Relaxed crystal structures

Ca2Fe2Ni15 (R-3m), relaxed in r2SCAN:
{"group": "R-3m", "cell": {"a": 8.271, "c": 12.027}, "sites": [["Ca", "6c", 0, 0, 0.3456], ["Fe", "6c", 0, 0, 0.0954], ["Ni", "9d", 0.5, 0, 0.5], ["Ni", "18f", 0.2932, 0, 0], ["Ni", "18h", 0.1638, 0.8362, 0.1775]]}

Fe2Ni5Ga (P4/mmm), relaxed in r2SCAN:
{"group": "P4/mmm", "cell": {"a": 3.572, "c": 7.002}, "sites": [["Ga", "1a", 0, 0, 0], ["Ni", "1c", 0.5, 0.5, 0], ["Ni", "4i", 0, 0.5, 0.2506], ["Fe", "1b", 0, 0, 0.5], ["Fe", "1d", 0.5, 0.5, 0.5]]}
